Relaxed surfaces of TlCuSe2 (I-42d)

Miller indices refer to the conventional cell with roughly a = 5.9 Å, c = 11.8 Å. A slab's termination, or an adsorbate's site, needn't be the most stable one. Unless it was free, the lattice is the bulk crystal's, which may come from another functional.

A (001) slab (6 Cu, 12 Se and 6 Tl atoms), relaxed in r2SCAN+rVV10 with the first 12 atoms held:
24
Lattice="5.8574 0 0 0 5.8574 0 0 0 30.5941" pbc="T T F"
Cu 0 0 11.617
Tl 2.929 2.929 11.617
Se 1.193 1.464 13.089
Se 4.665 4.393 13.089
Tl 2.929 0 14.561
Cu 0 2.929 14.561
Se 4.393 1.736 16.033
Se 1.464 4.121 16.033
Tl 0 0 17.505
Cu 2.929 2.929 17.505
Se 1.736 1.464 18.977
Se 4.121 4.393 18.977
Se 2.206 1.957 7.27
Se 3.652 3.89 7.27
Cu 2.938 5.846 8.65
Tl 0.002 2.927 8.661
Se 4.426 1.135 10.15
Se 1.433 4.723 10.15
Tl 5.851 2.898 20.422
Cu 2.88 5.823 20.509
Se 4.128 1.494 22.002
Se 1.618 4.396 22.026
Cu 0 0.079 22.114
Tl 4.194 4.134 23.629

A (116) slab (12 Cu, 24 Se and 12 Tl atoms), relaxed in r2SCAN+rVV10 with the first 16 atoms held:
48
Lattice="8.2836 0 0 0 13.7503 0 0 0 23.7947" pbc="T T F"
Cu 0 2.522 10.748
Tl 4.142 2.522 10.748
Cu 2.071 9.397 10.748
Tl 6.213 9.397 10.748
Se 4.334 5.197 11.109
Se 6.021 12.073 11.109
Se 8.092 4.85 11.273
Se 2.263 11.725 11.273
Tl 2.071 5.654 12.521
Cu 6.213 5.654 12.521
Tl 0 12.529 12.521
Cu 4.142 12.529 12.521
Se 0.192 1.455 12.883
Se 1.879 8.33 12.883
Se 3.95 1.107 13.047
Se 6.405 7.983 13.047
Tl 4.888 3.125 7.134
Tl 5.467 10 7.134
Se 2.253 5.81 7.503
Se 5.886 5.932 7.486
Se 8.102 12.685 7.503
Se 4.468 12.807 7.486
Cu 2.246 3.706 8.242
Cu 8.109 10.581 8.242
Tl 8.167 5.949 8.734
Tl 2.188 12.824 8.734
Cu 4.095 6.324 8.984
Cu 6.26 13.199 8.984
Se 1.89 1.846 9.449
Se 0.181 8.721 9.449
Se 6.39 1.801 9.487
Se 3.965 8.676 9.487
Tl 6.198 2.087 14.29
Tl 4.156 8.962 14.29
Cu 2 1.724 14.367
Cu 0.071 8.599 14.367
Se 2.092 4.104 14.734
Se 8.263 10.979 14.734
Se 6.109 4.75 14.757
Se 4.245 11.625 14.757
Cu 3.956 5.366 15.303
Cu 6.399 12.242 15.303
Se 7.02 0.465 16.391
Se 1.092 0.911 16.429
Se 3.334 7.34 16.391
Se 0.979 7.786 16.429
Tl 0.116 4.871 16.784
Tl 1.955 11.746 16.784

A (113) slab (16 Cu, 32 Se and 16 Tl atoms), relaxed in r2SCAN+rVV10 with the first 24 atoms held:
64
Lattice="8.2836 0 0 4.1418 17.1202 0 0 0 25.5731" pbc="T T F"
Se 8.476 10.757 10.762
Se 3.95 10.478 11.026
Cu 4.142 8.102 11.25
Tl 8.284 8.102 11.25
Se 6.021 14.286 11.474
Se 10.547 14.007 11.738
Tl 6.213 11.631 11.962
Cu 10.355 11.631 11.962
Se 4.334 0.694 12.186
Se 8.092 0.415 12.451
Cu 4.142 15.159 12.675
Tl 8.284 15.159 12.675
Se 1.879 4.223 12.899
Se 6.405 3.944 13.163
Tl 2.071 1.568 13.387
Cu 6.213 1.568 13.387
Se 4.334 7.751 13.611
Se 8.092 7.472 13.875
Tl 4.142 5.096 14.099
Cu 8.284 5.096 14.099
Se 10.162 11.28 14.323
Se 6.405 11.001 14.587
Cu 6.213 8.625 14.812
Tl 10.355 8.625 14.812
Se 6.246 10.282 7.224
Se 10.115 10.22 7.407
Tl 3.351 7.71 7.673
Se 4.261 13.942 7.967
Se 8.025 13.49 8.145
Tl 4.032 11.323 8.327
Cu 8.169 11.131 8.391
Cu 6.051 8.507 8.563
Se 6.002 0.201 8.716
Se 6.459 16.984 8.791
Cu 6.228 14.65 9.109
Tl 10.211 14.66 9.069
Se 8.502 3.62 9.34
Se 3.842 3.396 9.432
Tl 8.378 0.932 9.729
Cu 4.065 1.062 9.815
Se 6.026 7.021 10.254
Tl 6.147 4.166 10.416
Se 2.253 6.918 10.353
Cu 2.075 4.538 10.518
Se 4.005 14.853 15.074
Se 8.086 14.554 15.301
Cu 8.323 12.147 15.54
Tl 4.151 12.231 15.497
Cu 6.101 15.715 15.528
Se 5.877 0.837 15.686
Se 2.111 0.882 16.074
Cu 4.083 2.179 16.217
Tl 8.015 2.263 16.3
Se 8.145 4.887 16.505
Se 3.958 4.452 16.703
Cu 1.997 5.671 16.926
Se 5.846 8.441 17.143
Tl 10.239 15.258 17.312
Se 10.179 7.949 17.419
Cu 3.786 9.355 17.549
Se 9.131 12.044 17.799
Se 3.198 11.555 18.024
Tl 5.967 5.818 18.507
Tl 8.024 9.48 18.812

A (111) slab (12 Cu, 24 Se and 12 Tl atoms), relaxed in r2SCAN+rVV10 with the first 19 atoms held:
48
Lattice="8.2836 0 0 -4.1418 12.4846 0 0 0 25.8146" pbc="T T F"
Tl 2.071 2.091 10.8
Cu 6.213 2.091 10.8
Se -2.263 9.785 11.107
Se 2.263 9.658 11.47
Tl 0 11.11 11.777
Cu 4.142 11.11 11.777
Se 0.192 6.321 12.084
Se 3.95 6.193 12.446
Tl -2.071 7.646 12.754
Cu 2.071 7.646 12.754
Se 6.021 2.856 13.061
Se 2.263 2.729 13.423
Tl 0 4.181 13.73
Cu 4.142 4.181 13.73
Se 4.334 11.876 14.038
Se -0.192 11.749 14.4
Cu 2.071 0.717 14.707
Tl 6.213 0.717 14.707
Se 1.879 8.411 15.014
Se 1.881 10.942 7.279
Se -1.793 10.805 7.368
Tl 4.218 11.744 8.199
Se 4.325 7.627 8.26
Cu 0.022 11.808 8.35
Se -0.287 7.383 8.516
Cu -2.039 8.93 8.837
Tl 1.954 8.7 8.87
Se 1.881 4.214 9.214
Se 6.407 3.987 9.403
Tl 4.232 5.427 9.788
Cu -0.073 5.448 9.854
Se 4.342 0.771 10.153
Se -0.197 0.637 10.516
Se -1.797 8.306 15.389
Tl 4.119 9.66 15.61
Cu 0.102 9.784 15.794
Se 4.163 4.962 15.979
Cu 6.181 6.044 16.01
Se -0.086 4.89 16.33
Se 2.088 1.652 16.941
Cu -0.009 2.64 16.936
Se 6.317 1.417 17.28
Tl 2.175 6.687 17.402
Cu 2.167 11.647 17.853
Tl -1.921 11.69 17.895
Se 0.295 10.301 18.109
Se 4.063 10.345 18.231
Tl 4.245 3.303 18.389

A (211) slab (8 Cu, 16 Se and 8 Tl atoms), relaxed in r2SCAN+rVV10 with the first 13 atoms held:
32
Lattice="7.1994 0 0 0.0511 10.9749 0 0 0 24.4271" pbc="T T F"
Se 1.094 0.076 10.314
Tl 2.434 6.275 10.396
Se 7.127 7.277 10.597
Cu 1.217 2.356 11.036
Se 6.131 3.067 11.118
Cu 0.051 9.412 11.675
Se 4.966 9.978 12.113
Tl 6.034 5.493 12.314
Se 3.528 6.35 12.871
Tl 4.817 1.574 12.953
Se 2.311 2.576 13.154
Cu 3.651 8.63 13.593
Se 1.366 9.342 13.675
Tl 1.766 5.081 6.965
Tl 0.316 1.554 7.759
Se 6.098 4.666 7.758
Se 4.569 1.108 8.011
Se 3.678 7.805 8.582
Cu 5.634 6.599 8.886
Cu 4.812 3.205 9.091
Se 2.507 3.725 9.549
Tl 3.67 10.33 9.711
Cu 2.562 4.629 14.311
Se 0.171 5.353 14.712
Tl 1.48 0.767 14.968
Se 6.134 1.657 15.342
Tl 6.731 8.013 15.256
Cu 5.686 3.971 15.497
Se 4.341 8.962 15.904
Cu 4.382 0.263 16.114
Se 3.578 4.107 16.409
Se 2.93 1.835 17.048

A (213) slab (20 Cu, 40 Se and 20 Tl atoms), relaxed in r2SCAN+rVV10 with the first 30 atoms held:
80
Lattice="7.1994 0 0 -2.4339 25.758 0 0 0 25.3652" pbc="T T F"
Se 6.106 2.447 10.71
Se 1.289 15.326 10.71
Tl 0 0 11.083
Tl 2.383 12.879 11.083
Tl 3.6 1.998 11.628
Se 2.285 4.363 11.558
Tl -1.217 14.877 11.628
Se 4.668 17.242 11.558
Se 5.885 5.99 12.002
Se 1.068 18.869 12.002
Cu 0 3.996 12.173
Se 2.506 8.071 12.243
Cu 2.383 16.875 12.173
Se 4.889 20.95 12.243
Cu 3.6 5.994 12.718
Cu -1.217 18.873 12.718
Se 6.106 10.439 12.889
Se 1.289 23.318 12.889
Tl 0 7.992 13.262
Tl 2.383 20.871 13.262
Se 2.285 12.355 13.737
Se 4.668 25.234 13.737
Tl 3.6 9.99 13.807
Tl -1.217 22.869 13.807
Se 3.502 1.103 14.181
Se -1.315 13.982 14.181
Se 0.123 3.184 14.422
Cu 0 11.988 14.352
Se 2.506 16.063 14.422
Cu 2.383 24.867 14.352
Se 4.7 1.086 7.312
Tl 4.77 25.259 7.289
Se 3.447 16.04 7.389
Se 0.995 2.912 7.674
Se 4.88 4.929 7.948
Se 0.05 18.007 7.927
Cu 2.636 1.39 8.204
Cu 5.875 2.781 8.363
Se 1.265 7.345 8.6
Cu 1.511 16.372 8.642
Se 3.646 20.306 8.596
Cu 4.217 14.406 8.7
Tl 2.344 4.919 8.83
Tl 4.732 17.859 8.859
Se 4.631 9.242 9.336
Se -0.18 22.248 9.278
Tl 5.922 6.925 9.395
Tl 1.121 19.95 9.43
Se 3.493 23.846 9.703
Se 1.122 10.929 9.766
Cu 2.373 8.942 10.007
Cu 4.798 21.833 10.006
Se 2.552 0.006 10.096
Se 4.952 12.856 10.151
Cu 6.117 10.606 10.496
Cu 1.265 23.665 10.491
Cu 1.096 1.064 15.024
Tl 4.79 3.356 15.01
Cu 3.631 13.993 15.014
Se 3.428 5.607 15.117
Se -1.314 18.495 15.09
Tl -0.022 16.154 15.289
Cu 0.111 20.162 15.807
Se -0.111 7.317 15.869
Cu 4.768 7.341 15.857
Se 2.39 20.539 15.94
Cu 3.813 22.322 16.35
Se 3.44 9.187 16.379
Cu 1.122 9.262 16.362
Se -1.086 22.139 16.412
Se -0.24 11.092 16.565
Se 3.027 24.493 16.697
Tl 1.088 4.719 16.843
Tl 3.541 17.632 16.844
Tl 0.021 24.827 16.964
Se 7.095 0.463 17.123
Tl 1.455 13.24 17.159
Se 4.257 14.268 17.367
Se -0.708 15.169 17.773
Tl 4.616 11.357 18.291

A (102) slab (10 Cu, 20 Se and 10 Tl atoms), relaxed in r2SCAN+rVV10:
40
Lattice="5.8574 0 0 0 16.6116 0 0 0 23.0909" pbc="T T F"
Tl 0.572 16.594 6.763
Se 4.424 2.198 7.21
Se 4.758 6.257 7.347
Se 4.303 10.178 7.363
Se 4.146 14.736 7.403
Tl 5.376 12.503 7.835
Cu 5.451 4.11 7.927
Cu 5.532 8.326 7.974
Tl 3.017 6.231 9.343
Se 1.579 8.569 9.297
Tl 3.01 1.928 9.399
Cu 3.067 10.481 9.382
Se 1.75 12.505 9.443
Cu 2.947 14.647 9.441
Se 1.285 4.156 9.539
Se 1.397 16.433 9.624
Se 4.385 14.735 11.366
Cu 0.01 0.004 11.534
Se 4.676 2.099 11.545
Tl 0.065 8.305 11.511
Se 4.169 10.404 11.545
Cu 0.01 4.193 11.557
Tl 0.065 12.504 11.58
Se 4.385 6.074 11.725
Se 1.397 4.375 13.467
Se 1.285 0.041 13.552
Cu 2.947 6.162 13.65
Se 1.75 8.304 13.648
Tl 3.01 2.27 13.692
Cu 3.067 10.328 13.709
Tl 3.017 14.578 13.748
Se 1.579 12.24 13.794
Cu 5.532 12.482 15.117
Cu 5.451 0.087 15.164
Tl 5.376 8.305 15.256
Se 4.146 6.073 15.688
Se 4.303 10.631 15.727
Se 4.758 14.551 15.744
Se 4.424 1.999 15.881
Tl 0.572 4.215 16.328

A (321) slab (14 Cu, 28 Se and 14 Tl atoms), relaxed in r2SCAN+rVV10 with the first 21 atoms held:
56
Lattice="7.1994 0 0 2.485 17.4379 0 0 0 25.6361" pbc="T T F"
Tl 2.434 6.582 10.844
Se 7.127 7.603 10.896
Tl 6.085 16.946 11.246
Cu 7.251 9.872 11.648
Se 1.094 0.438 11.671
Se 6.131 3.515 12.028
Se 4.966 10.497 11.999
Cu 1.217 2.799 12.051
Tl 4.868 13.163 12.453
Se 2.362 14.184 12.505
Tl 6.034 6.09 12.855
Se 3.528 7.019 13.28
Cu 2.485 16.454 13.258
Se 8.565 10.096 13.637
Se 7.399 17.079 13.608
Cu 3.651 9.381 13.66
Tl 4.817 2.307 14.062
Se 2.311 3.328 14.114
Tl 8.468 12.671 14.465
Cu 2.434 5.598 14.867
Se 5.961 13.601 14.89
Se 1.225 1.251 7.121
Tl 7.798 12.085 7.315
Se 4.822 11.775 7.64
Cu 3.206 1.07 8.114
Se 5.717 4.751 8.119
Tl 0.777 3.547 8.458
Se 2.474 14.607 8.571
Se 3.666 7.782 8.812
Cu 4.575 13.688 8.913
Tl 2.678 17.148 9.17
Cu 5.666 6.705 9.321
Se 4.964 1.062 9.485
Tl 3.713 10.383 9.569
Cu 4.913 3.439 9.939
Se 8.395 11.215 10.075
Se 2.58 3.907 10.408
Cu 8.565 13.564 10.385
Se 6.245 14.355 10.417
Se 7.382 6.331 15.269
Cu 5.992 16.064 15.32
Se 3.666 16.609 15.32
Tl 7.352 9.089 15.799
Se 4.737 9.654 15.808
Cu 4.577 11.976 15.848
Tl 1.461 1.741 16.152
Cu 5.705 5.094 16.252
Se 6.087 2.778 16.414
Se 2.555 12.52 16.897
Se 3.56 5.45 17.007
Cu 4.195 1.637 17.372
Se 6.843 16.801 17.383
Se 8.641 10.617 17.822
Tl 2.327 15.772 17.916
Se 2.807 3.367 18.046
Tl 3.65 8.487 18.279

A (112) slab (8 Cu, 16 Se and 8 Tl atoms), relaxed in r2SCAN+rVV10 with the first 16 atoms held:
32
Lattice="7.1994 0 0 0 8.2836 0 0 0 25.5674" pbc="T T F"
Se 0.123 3.95 10.588
Se 3.723 6.405 10.588
Se 7.102 0.192 10.902
Se 3.502 1.879 10.902
Cu 4.817 0 11.592
Cu 1.217 2.071 11.592
Tl 4.817 4.142 11.592
Tl 1.217 6.213 11.592
Se 1.34 2.263 13.976
Se 4.94 8.092 13.976
Se 4.719 4.334 14.29
Se 1.119 6.021 14.29
Tl 2.434 0 14.98
Tl 6.034 2.071 14.98
Cu 2.434 4.142 14.98
Cu 6.034 6.213 14.98
Se 6.056 2.258 7.281
Se 2.456 8.096 7.281
Se 2.2 4.363 7.511
Se 5.8 5.991 7.511
Tl 3.502 2.133 8.125
Tl 7.102 8.222 8.125
Cu 7.141 4.179 8.203
Cu 3.541 6.175 8.203
Se 2.482 4.085 17.335
Se 6.082 6.27 17.335
Cu 3.601 2.103 17.616
Cu 0.001 8.252 17.616
Se 2.327 0.138 17.654
Se 5.926 1.932 17.654
Tl 0.145 4.225 19.061
Tl 3.744 6.13 19.061

A (114) slab (10 Cu, 20 Se and 10 Tl atoms), relaxed in r2SCAN+rVV10 with the first 16 atoms held:
40
Lattice="8.2836 0 0 4.1418 10.1635 0 0 0 25.4216" pbc="T T F"
Se 1.879 2.716 10.8
Tl 2.071 0.018 10.911
Cu 6.213 0.018 10.911
Se 6.405 2.402 11.022
Se 4.334 6.109 12
Tl 4.142 3.412 12.111
Cu 8.284 3.412 12.111
Se 8.092 5.796 12.222
Se 10.162 9.503 13.199
Cu 6.213 6.806 13.311
Tl 10.355 6.806 13.311
Se 6.405 9.19 13.422
Se 8.476 2.734 14.399
Cu 4.142 0.036 14.511
Tl 8.284 0.036 14.511
Se 3.95 2.421 14.622
Se 4.064 2.673 7.138
Tl 6.999 0.011 7.267
Se 8.524 2.541 7.423
Cu 4.265 0.756 8.25
Tl 6.277 3.484 8.407
Se 6.059 6.159 8.413
Cu 2.197 3.379 8.484
Se 2.406 5.763 8.47
Tl 8.419 6.445 9.572
Cu 4.146 6.768 9.7
Se 8.481 9.276 9.779
Se 3.959 9.149 9.857
Se 6.427 6.172 15.635
Cu 2.018 3.432 15.746
Tl 6.214 3.517 15.676
Se 10.503 5.861 15.832
Cu 4.282 6.818 16.13
Se 8.753 9.524 16.815
Se 4.174 9.04 17.018
Cu 6.585 0.397 17.378
Tl 2.267 0.442 17.462
Tl 8.437 6.562 17.878
Se 1.227 2.921 18.031
Se 7.137 2.513 18.144

A (323) slab (14 Cu, 28 Se and 14 Tl atoms), relaxed in r2SCAN+rVV10 with the first 22 atoms held:
56
Lattice="10.975 0 0 -4.7563 12.2636 0 0 0 24.5325" pbc="T T F"
Se 6.3 11.71 10.223
Se 7.276 0.679 10.251
Se 3.062 1.742 10.556
Tl 1.53 10.445 10.577
Cu -2.395 11.751 10.953
Cu 9.412 0.793 11.328
Se -1.007 3.121 11.28
Tl 5.488 2.098 11.703
Se 6.333 4.669 11.725
Se 2.554 5.901 11.752
Tl 1.563 3.404 12.079
Se -1.661 6.965 12.057
Cu 8.614 4.709 12.454
Cu 4.689 6.015 12.829
Se 5.245 8.344 12.781
Tl 0.765 7.321 13.204
Se 1.61 9.892 13.226
Se -2.169 11.124 13.253
Tl -3.16 8.626 13.58
Se 4.592 12.187 13.558
Cu 3.891 9.932 13.955
Se 5.278 1.303 14.282
Tl 0.199 10.543 7.013
Se 4.717 1.209 7.39
Se 0.947 2.538 7.461
Se 7.84 3.736 7.623
Tl 9.809 0.552 7.711
Cu 6.717 1.833 8.273
Cu 3.149 2.648 8.341
Se 3.608 4.988 8.254
Tl -0.676 4.196 8.706
Se 0.066 6.718 8.655
Se 7.244 7.747 8.796
Tl 6.123 5.299 9.029
Se 3.038 8.835 9.053
Cu 2.299 6.569 9.435
Se -1.017 10.237 9.73
Cu -1.597 7.904 9.851
Tl 5.468 9.174 10.19
Cu -0.106 11.217 14.424
Se 8.711 4.017 14.723
Tl 0.771 0.214 14.756
Se 1.579 2.896 14.776
Cu 3.908 3.089 14.814
Se 4.813 5.191 15.088
Cu -0.077 4.519 15.199
Tl 7.925 1.323 15.729
Se 0.617 6.679 15.876
Tl 3.378 7.242 16.044
Se 7.854 7.774 16.096
Cu -0.868 8.439 16.218
Se 4.208 9.736 16.36
Cu 6.492 9.663 16.526
Se -0.712 10.689 16.68
Tl 7.185 5.035 17.001
Se -3.026 11.399 17.094

A (215) slab (12 Cu, 24 Se and 12 Tl atoms), relaxed in r2SCAN+rVV10 with the first 19 atoms held:
48
Lattice="10.975 0 0 -3.1597 10.5103 0 0 0 24.7714" pbc="T T F"
Se 3.877 1.349 10.509
Cu 1.597 2.077 10.565
Se 3.369 8.407 10.703
Tl 0.798 9.199 11.003
Se 5.585 4.673 11.06
Tl 3.16 5.811 11.441
Se 7.657 1.349 11.741
Cu 5.521 2.423 11.879
Se 7.003 8.817 12.26
Cu 4.723 9.546 12.317
Se -1.32 5.365 12.455
Se 0.896 1.631 12.811
Tl 7.084 6.158 12.755
Tl 9.445 2.77 13.193
Se -0.192 8.817 13.493
Cu -2.328 9.892 13.63
Se 2.314 5.775 14.012
Cu 0.034 6.504 14.068
Se 4.965 2.323 14.206
Tl 1.808 4.947 7.245
Se 4.742 4.193 7.292
Se 7.297 0.354 7.596
Se 6.202 7.467 8.126
Tl 5.246 1.869 8.231
Se 8.594 4.46 8.683
Cu 4.49 8.882 8.72
Cu 6.315 5.177 8.81
Se 0.333 0.922 8.93
Tl 8.851 1.902 9.297
Se -0.63 7.739 9.29
Tl 7.891 8.828 9.625
Se 1.335 4.405 10.089
Cu -0.815 5.498 10.105
Tl 2.394 3.091 14.579
Se 4.117 9.35 14.626
Cu 4.116 7.045 14.761
Tl 1.607 10.159 15.1
Cu 6.555 3.661 15.225
Se 6.099 5.949 15.34
Se 8.609 2.753 15.758
Se 7.807 10.018 15.901
Tl 8.313 7.428 16.123
Cu -0.462 3.92 16.436
Se -0.387 6.23 16.434
Cu 1.862 0.504 16.858
Se 1.45 2.794 17.045
Tl 8.219 0.093 17.204
Se 0.57 9.896 17.465

A (323) slab (14 Cu, 28 Se and 14 Tl atoms), relaxed in r2SCAN+rVV10 with the first 21 atoms held:
56
Lattice="10.975 0 0 -4.7563 12.2636 0 0 0 24.8806" pbc="T T F"
Se 3.062 1.742 10.508
Tl 1.53 10.445 10.529
Cu -2.395 11.751 10.904
Se -1.007 3.121 11.231
Cu 9.412 0.793 11.28
Tl 5.488 2.098 11.655
Se 6.333 4.669 11.676
Se 2.554 5.901 11.703
Tl 1.563 3.404 12.03
Se -1.661 6.965 12.009
Cu 8.614 4.709 12.405
Se 5.245 8.344 12.732
Cu 4.689 6.015 12.781
Tl 0.765 7.321 13.156
Se 1.61 9.892 13.177
Se -2.169 11.124 13.204
Tl -3.16 8.626 13.531
Se 4.592 12.187 13.51
Cu 3.891 9.932 13.907
Se 5.278 1.303 14.233
Cu -0.034 11.238 14.282
Se 0.879 2.711 7.288
Se 7.861 3.983 7.425
Tl 9.883 0.605 7.651
Se 3.645 5.151 8.14
Cu 7.562 2.096 8.57
Cu 2.643 3.145 8.695
Tl -0.701 4.312 8.678
Se 0.1 6.812 8.7
Se 7.298 7.821 8.8
Tl 6.137 5.394 9.021
Se 3.109 8.897 9.041
Cu 2.347 6.664 9.408
Se -0.97 10.336 9.645
Cu -1.541 8.053 9.868
Se 6.33 11.78 10.15
Tl 5.51 9.229 10.171
Se 7.304 0.671 10.285
Se 1.609 2.865 14.725
Se 8.663 4.218 14.729
Tl 0.8 0.193 14.779
Cu 3.922 3.126 14.79
Tl 7.946 1.638 15.097
Cu -0.055 4.46 15.146
Se 4.929 5.168 15.056
Se 0.64 6.627 15.824
Tl 3.397 7.134 15.964
Se 7.845 7.621 16.001
Cu -0.905 8.33 16.162
Se 4.291 9.626 16.302
Cu 6.589 9.558 16.498
Se -0.695 10.596 16.56
Se -2.992 11.322 17.092
Tl 7.156 4.626 17.318
Se 7.831 1.491 17.669
Tl 2.069 11.096 18.024

A (215) slab (12 Cu, 24 Se and 12 Tl atoms), relaxed in r2SCAN+rVV10 with the first 18 atoms held:
48
Lattice="10.975 0 0 -3.1597 10.5103 0 0 0 24.8526" pbc="T T F"
Tl 7.051 7.815 10.647
Se 0.862 3.288 10.703
Tl 9.412 4.427 11.084
Se -0.226 10.474 11.385
Cu 0.798 1.039 11.522
Se 2.28 7.433 11.904
Cu 0 8.161 11.96
Se 4.932 3.98 12.098
Tl 2.361 4.773 12.398
Se 7.148 0.246 12.455
Tl 4.723 1.385 12.836
Se 6.06 7.432 13.136
Cu 3.924 8.507 13.274
Se 8.566 4.391 13.655
Cu 6.286 5.119 13.712
Se 0.243 0.938 13.849
Tl 8.647 1.731 14.15
Se -0.701 7.714 14.206
Se -0.915 9.499 7.434
Tl 0.409 1.36 7.837
Se 1.431 6.042 7.888
Se 4.015 2.957 8.3
Cu -0.255 7.527 8.366
Se 3.401 10.048 8.629
Tl 4.015 0.35 8.844
Cu 2.064 4.045 8.838
Se 5.625 6.296 8.994
Tl 3.214 7.462 9.299
Se 7.706 3.027 9.597
Cu 5.555 4.02 9.767
Cu 7.855 0.755 10.222
Se 6.963 10.469 10.186
Se -1.318 7.021 10.381
Tl 7.9 8.847 14.548
Cu 1.898 2.237 14.895
Se 1.393 4.496 14.869
Cu -0.805 5.477 15.075
Se 3.914 1.226 15.398
Se 3.004 8.441 15.456
Se 5.432 4.665 15.924
Cu 5.844 2.377 16.081
Cu 4.83 9.439 16.37
Se 7.782 1.28 16.632
Tl 0.318 8.911 16.764
Tl 7.431 6.068 16.95
Tl 2.869 5.927 17.049
Se 6.949 8.756 17.072
Se -1.101 5.473 17.401

A (213) slab (10 Cu, 20 Se and 10 Tl atoms), relaxed in r2SCAN+rVV10 with the first 16 atoms held:
40
Lattice="7.1994 0 0 2.3828 12.879 0 0 0 24.8204" pbc="T T F"
Cu 5.982 10.881 10.539
Se 6.106 2.447 10.71
Tl 0 0 11.083
Tl 3.6 1.998 11.628
Se 2.285 4.363 11.558
Se 5.885 5.99 12.002
Cu 7.199 3.996 12.173
Se 2.506 8.071 12.243
Cu 3.6 5.994 12.718
Se 6.106 10.439 12.889
Tl 7.199 7.992 13.262
Se 2.285 12.355 13.737
Tl 3.6 9.99 13.807
Se 3.502 1.103 14.181
Se 7.323 3.184 14.422
Cu 7.199 11.988 14.352
Se 4.64 1.242 7.269
Tl 9.461 12.467 7.319
Se 0.952 3.032 7.622
Se 4.865 5.027 7.993
Cu 2.565 1.493 8.17
Cu 5.859 2.871 8.367
Se 8.438 7.418 8.598
Tl 2.321 4.981 8.859
Se 4.612 9.374 9.308
Tl 5.891 7.052 9.418
Se 8.25 10.982 9.726
Se 2.512 0.069 10.033
Cu 2.369 8.978 9.992
Cu 1.175 1.063 14.972
Se 4.041 5.438 15.044
Tl 1.436 5.262 15.404
Cu 4.968 7.373 15.838
Se 7.303 7.637 16.016
Tl 4.949 2.688 16.296
Se 3.876 9.344 16.441
Cu 8.763 9.412 16.366
Se 7.888 11.559 16.68
Tl 4.947 12.075 16.918
Se 7.131 0.411 17.108

A (107) slab (28 Cu, 56 Se and 28 Tl atoms), relaxed in r2SCAN+rVV10 with the first 38 atoms held:
112
Lattice="11.7148 0 0 -2.9287 21.33 0 0 0 25.7198" pbc="T T F"
Tl 2.929 9.694 11.041
Tl 8.786 9.694 11.041
Se -1.193 14.323 11.243
Se 4.665 14.323 11.243
Tl 2.929 18.952 11.445
Tl 8.786 18.952 11.445
Se 1.464 1.989 11.722
Se 7.322 1.989 11.722
Cu 0 6.879 11.849
Cu 5.857 6.879 11.849
Se 1.193 11.508 12.051
Se 7.05 11.508 12.051
Cu 0 16.137 12.253
Cu 5.857 16.137 12.253
Se 1.464 21.027 12.381
Se 7.322 21.027 12.381
Tl 2.929 4.064 12.658
Tl 8.786 4.064 12.658
Se -1.193 8.693 12.86
Se 4.665 8.693 12.86
Tl 2.929 13.322 13.062
Tl 8.786 13.322 13.062
Se -1.464 17.69 13.339
Se 4.393 17.69 13.339
Cu 0 1.25 13.466
Cu 5.857 1.25 13.466
Se 1.193 5.878 13.668
Se 7.05 5.878 13.668
Cu 0 10.507 13.871
Cu 5.857 10.507 13.871
Se 1.464 15.397 13.998
Se 7.322 15.397 13.998
Tl 0 19.765 14.275
Tl 5.857 19.765 14.275
Se 4.665 3.063 14.477
Se 10.522 3.063 14.477
Tl 2.929 7.692 14.679
Tl 8.786 7.692 14.679
Se 4.362 16.628 7.545
Se -1.532 16.755 7.524
Tl 6.792 10.133 7.551
Tl 2.246 18.725 7.712
Tl 8.072 18.867 7.764
Se 8.241 3.158 7.959
Se 7.534 6.955 8.13
Tl -0.868 7.734 8.102
Se 2.211 3.722 8.226
Se 0.9 13.71 8.242
Se 7.108 13.464 8.337
Se 9.773 1.506 8.736
Se 3.709 1.845 8.689
Cu 8.755 11.975 8.687
Cu 2.532 12.291 8.754
Cu 8.671 5.171 9.026
Cu -0.432 18.022 9.125
Cu 5.39 17.989 9.116
Se -1.223 10.631 9.176
Se 4.321 10.998 9.158
Tl 2.949 15.157 9.219
Tl 8.877 15.249 9.239
Cu 2.627 5.57 9.596
Se -1.342 20.128 9.61
Se 4.481 20.095 9.591
Tl 5.95 3.118 9.679
Tl -0.004 3.137 9.8
Se 1.477 7.545 10.047
Se 6.784 8.155 10.033
Cu 0.094 12.532 10.146
Cu 5.902 12.518 10.189
Se 1.257 17.096 10.464
Se 7.103 17.097 10.455
Cu 8.777 0.448 10.648
Cu 2.959 0.537 10.586
Se 10.271 5.286 10.709
Se 4.588 5.226 10.804
Se -1.42 12.078 14.925
Se 4.492 12.095 14.945
Cu 2.956 16.867 15.115
Cu 8.791 16.878 15.116
Se 1.262 0.293 15.27
Se 7.126 0.322 15.264
Cu 0.261 4.708 15.522
Cu 5.798 4.942 15.55
Se 7.343 9.81 15.632
Se 1.503 9.964 15.712
Tl -0.025 14.207 15.897
Tl 5.884 14.22 15.965
Se 1.587 18.602 16.108
Se 7.453 18.621 16.122
Cu 2.565 11.979 16.25
Tl 3.02 2.179 16.499
Tl 8.807 2.254 16.511
Se 10.57 6.595 16.471
Se 4.479 6.666 16.594
Cu 2.5 20.697 16.581
Cu 8.319 20.744 16.594
Cu 8.805 11.501 16.685
Cu 2.781 5.253 16.996
Se 9.562 15.542 17.014
Se 3.737 15.597 17.018
Cu 8.68 5.585 17.159
Tl -0.515 9.195 17.282
Se 7.054 4.06 17.397
Se 1.162 3.791 17.497
Se 8.099 13.708 17.547
Se 2.177 13.831 17.59
Tl -0.619 19.968 18.005
Tl 5.19 19.956 17.983
Tl 7.348 8.035 18.093
Se 4.434 0.727 18.178
Se 10.205 0.755 18.169
Se 9.455 10.398 18.7
